Crystal record: K3RbZnAs2 (R3m)

K3RbZnAs2 was derived from Rb4BeP2 (R-3m; itself a constructed crystal) by replacing 75% of the Rb by K in an ordered pattern, then replacing P by As, then replacing Be by Zn.

Method
r2SCAN: meta-GGA DFT (our DFT code), gave the structure
HSE06: hybrid DFT (VASP), at the r2SCAN geometry
PBEsol: plane-wave DFT (our DFT code), relaxed for itself
SevenNet-0: machine-learned potential, relaxed for itself

Computing times, on virtual CPUs of a shared AMD EPYC server
Method | k-points | One run
r2SCAN (our DFT code) | 5×5×5 | 65 s on 1 CPU
PBEsol (our DFT code) | 5×5×5 | 34 s on 1 CPU
MN15-L (VASP) | 5×5×5 | not given
PBEsol0 (our DFT code) | 3×3×3 | 84 s on 1 CPU
HSE06 (VASP) | 3×3×3 | not given
SevenNet-0 | n/a | under 1 s on 1 CPU
One run is the wall time to compute the 7-atom cell from scratch, at fixed geometry with those k-points, plus any analysis of its bands, orbitals and charges, which differs between methods.

Structure
{"space_group": "R3m (No. 160, hexagonal axes)", "abc_angstrom": [5.829, 5.829, 26.777], "angles": [90, 90, 120], "sites": [["Zn", "3a", 0, 0, 0.0017], ["As", "3a", 0, 0, 0.9162], ["As", "3a", 0, 0, 0.0871], ["K", "3a", 0, 0, 0.7919], ["K", "3a", 0, 0, 0.209], ["K", "3a", 0, 0, 0.6143], ["Rb", "3a", 0, 0, 0.3798]]}

Properties
Band gap (eV): r2SCAN gives 1.08, HSE06 gives 1.34, PBEsol gives 0.71
Formation energy (eV/atom): r2SCAN gives −0.580, PBEsol gives −0.413, SevenNet-0 gives −0.453
Volume per atom (Å³): r2SCAN gives 37.52, PBEsol gives 36.53, SevenNet-0 gives 38.79
Bulk modulus (GPa): PBEsol gives 16, SevenNet-0 gives 14
Harmonic-mean electron mass (m_e): r2SCAN gives 0.262, PBEsol gives 0.234
Harmonic-mean hole mass (m_e): r2SCAN gives 2.16, PBEsol gives 1.99

In r2SCAN the gap is indirect; the valence edge is mainly As p; the conduction edge is mainly K s and As s. The hybrid PBEsol0 in our DFT code disagrees on the band gap, giving 1.89 eV.

Stability
At 0 K, r2SCAN finds no imaginary vibration at the zone centre.